Relaxed structures: Fm-3m Au(111) on P63/mmc AuSn(0001)

9 cells of Au(111) on 4 of AuSn(0001), with [01-1] along [11-20]; the film is strained by −0.6% and −0.6% in the plane and +0.9% along its normal. The learned potential PET-MAD placed the film on the substrate, for up to three pairs of terminations. DFT then relaxed up to 6 Å on each side of the interface, with the rest of the substrate held and the rest of the film rigid, and the same atoms of each slab alone.

The interface (Au65Sn20), relaxed in r2SCAN+rVV10:
85
Lattice="8.6686 0 0 -4.3343 7.5072 0 0 0 38.4" pbc="T T F"
Sn 2.16 1.251 7.056
Sn 6.495 1.251 7.056
Sn -0.007 5.005 7.056
Sn 4.328 5.005 7.056
Au 4.328 0 8.242
Au 8.662 0 8.242
Au 2.161 3.754 8.242
Au 6.495 3.754 8.242
Sn -0.003 2.502 9.69
Sn 4.331 2.502 9.69
Sn -2.17 6.256 9.69
Sn 2.164 6.256 9.69
Au 4.332 0 11.12
Au 8.666 0 11.12
Au 2.165 3.753 11.12
Au 6.499 3.753 11.12
Sn 2.167 1.251 12.528
Sn 6.501 1.251 12.528
Sn 0 5.005 12.528
Sn 4.334 5.005 12.528
Au 0 0 13.924
Au 4.334 0 13.924
Au -2.167 3.754 13.924
Au 2.167 3.754 13.924
Sn 4.318 2.513 15.339
Sn -0.022 2.494 15.378
Sn -2.203 6.281 15.373
Sn 2.16 6.27 15.375
Au 4.332 0.109 16.705
Au 2.248 3.691 16.706
Au 6.402 3.708 16.707
Au 4.319 7.5 16.72
Sn 0.002 5.009 17.716
Sn 2.212 1.275 18.28
Sn 6.452 1.3 18.291
Sn 4.317 4.987 18.283
Au -0.005 0.041 19.426
Au -1.879 3.944 19.399
Au 1.884 3.93 19.407
Au 0.057 7.173 19.401
Au -1.46 5.866 21.445
Au -0.006 3.336 21.477
Au 1.458 5.854 21.49
Au 1.502 0.872 21.571
Au 7.186 0.867 21.592
Au 4.342 5.791 21.556
Au 4.335 0.883 21.77
Au 2.933 3.323 21.771
Au 5.747 3.329 21.771
Au 0.058 1.651 23.97
Au -1.362 4.164 23.991
Au 1.466 4.169 24
Au -2.829 6.649 23.965
Au 0.056 6.623 23.991
Au 2.945 6.648 23.969
Au 2.925 1.634 24.076
Au 5.867 1.629 24.067
Au 4.391 4.176 24.075
Au -1.322 2.443 26.377
Au 1.567 2.443 26.377
Au 4.457 2.443 26.377
Au -2.767 4.946 26.377
Au 0.122 4.946 26.377
Au 3.012 4.946 26.377
Au -4.212 7.448 26.377
Au -1.322 7.448 26.377
Au 1.567 7.448 26.377
Au 1.571 0.773 28.772
Au 4.46 0.773 28.772
Au 7.35 0.773 28.772
Au 0.126 3.275 28.772
Au 3.016 3.275 28.772
Au 5.905 3.275 28.772
Au -1.319 5.778 28.772
Au 1.571 5.778 28.772
Au 4.46 5.778 28.772
Au 0.126 1.609 31.226
Au 3.015 1.609 31.226
Au 5.905 1.609 31.226
Au -1.319 4.111 31.226
Au 1.57 4.111 31.226
Au 4.46 4.111 31.226
Au -2.764 6.614 31.226
Au 0.126 6.614 31.226
Au 3.015 6.614 31.226

The strained slab of Fm-3m Au(111) alone (Au45), relaxed in r2SCAN+rVV10:
45
Lattice="8.6686 0 0 -4.3343 7.5072 0 0 0 23.04" pbc="T T F"
Au 1.422 0.86 6.734
Au 4.311 0.859 6.734
Au 7.201 0.859 6.734
Au -0.023 3.362 6.734
Au 2.866 3.362 6.734
Au 5.756 3.362 6.734
Au -1.468 5.864 6.734
Au 1.422 5.864 6.734
Au 4.311 5.864 6.734
Au -0.014 1.689 9.146
Au 2.876 1.689 9.146
Au 5.765 1.689 9.146
Au -1.459 4.192 9.146
Au 1.431 4.192 9.146
Au 4.32 4.192 9.146
Au -2.904 6.694 9.146
Au -0.014 6.694 9.146
Au 2.875 6.694 9.146
Au 0.024 0.001 11.524
Au 2.914 0.001 11.524
Au 5.803 0.001 11.524
Au -1.421 2.504 11.524
Au 1.469 2.504 11.524
Au 4.359 2.504 11.524
Au -2.865 5.006 11.524
Au 0.024 5.006 11.524
Au 2.914 5.006 11.524
Au 1.473 0.833 13.919
Au 4.362 0.833 13.919
Au 7.252 0.833 13.919
Au 0.028 3.336 13.919
Au 2.917 3.336 13.919
Au 5.807 3.336 13.919
Au -1.417 5.838 13.919
Au 1.473 5.838 13.919
Au 4.362 5.838 13.919
Au 0.027 1.669 16.373
Au 2.917 1.669 16.373
Au 5.806 1.669 16.373
Au -1.417 4.172 16.373
Au 1.472 4.172 16.373
Au 4.362 4.172 16.373
Au -2.862 6.674 16.373
Au 0.027 6.674 16.373
Au 2.917 6.674 16.373

The interface (Au65Sn20), relaxed in r2SCAN+rVV10:
85
Lattice="8.6686 0 0 -4.3343 7.5072 0 0 0 38.4" pbc="T T F"
Au 2.161 3.743 6.952
Au 6.495 3.743 6.952
Au -0.006 7.496 6.952
Au 4.328 7.496 6.952
Sn 2.162 1.244 8.124
Sn 6.497 1.244 8.124
Sn -0.005 4.998 8.124
Sn 4.33 4.998 8.124
Au 0.003 0.003 9.762
Au 4.337 0.003 9.762
Au -2.165 3.757 9.762
Au 2.17 3.757 9.762
Sn 0.002 2.504 11.12
Sn 4.337 2.504 11.12
Sn -2.165 6.258 11.12
Sn 2.169 6.258 11.12
Au 0 0 12.561
Au 4.334 0 12.561
Au -2.167 3.754 12.561
Au 2.167 3.754 12.561
Sn 2.167 1.251 13.957
Sn 6.501 1.251 13.957
Sn 0 5.005 13.957
Sn 4.334 5.005 13.957
Au 4.311 0.028 15.36
Au 8.626 0.023 15.355
Au 2.135 3.775 15.363
Au 6.466 3.761 15.357
Sn -2.231 6.297 16.719
Sn -0.066 2.545 16.759
Sn 4.261 2.547 16.764
Sn 2.1 6.293 16.767
Au 4.3 0.048 18.203
Au 8.594 0.052 18.193
Au 2.094 3.79 18.224
Au 6.445 3.774 18.198
Sn 2.116 1.235 19.321
Sn -0.102 5.067 19.342
Sn 4.315 5.063 19.302
Sn 6.457 1.293 19.427
Au -3.58 7.152 21.526
Au -2.12 4.641 21.602
Au -0.677 7.145 21.59
Au -0.68 2.14 21.733
Au 2.211 7.142 21.745
Au 5.091 2.145 21.766
Au 2.205 2.155 21.823
Au 0.783 4.635 21.833
Au 3.65 4.647 21.836
Au 2.269 0.416 24.106
Au 5.136 0.438 24.141
Au 8.072 0.431 24.128
Au 6.597 2.966 24.139
Au -0.651 5.468 24.131
Au 5.184 5.464 24.11
Au 0.808 2.938 24.167
Au 3.716 2.942 24.163
Au 2.265 5.466 24.169
Au 0.877 1.248 26.502
Au 3.767 1.248 26.502
Au 6.656 1.248 26.502
Au -0.568 3.751 26.502
Au 2.322 3.751 26.502
Au 5.212 3.751 26.502
Au -2.012 6.253 26.502
Au 0.877 6.253 26.502
Au 3.767 6.253 26.502
Au -0.564 2.08 28.897
Au 2.326 2.08 28.897
Au 5.215 2.08 28.897
Au -2.009 4.583 28.897
Au 0.881 4.583 28.897
Au 3.771 4.583 28.897
Au -3.453 7.085 28.897
Au -0.564 7.085 28.897
Au 2.326 7.085 28.897
Au 2.325 0.414 31.351
Au 5.215 0.414 31.351
Au 8.104 0.414 31.351
Au 0.88 2.916 31.351
Au 3.77 2.916 31.351
Au 6.66 2.916 31.351
Au -0.564 5.419 31.351
Au 2.325 5.419 31.351
Au 5.215 5.419 31.351
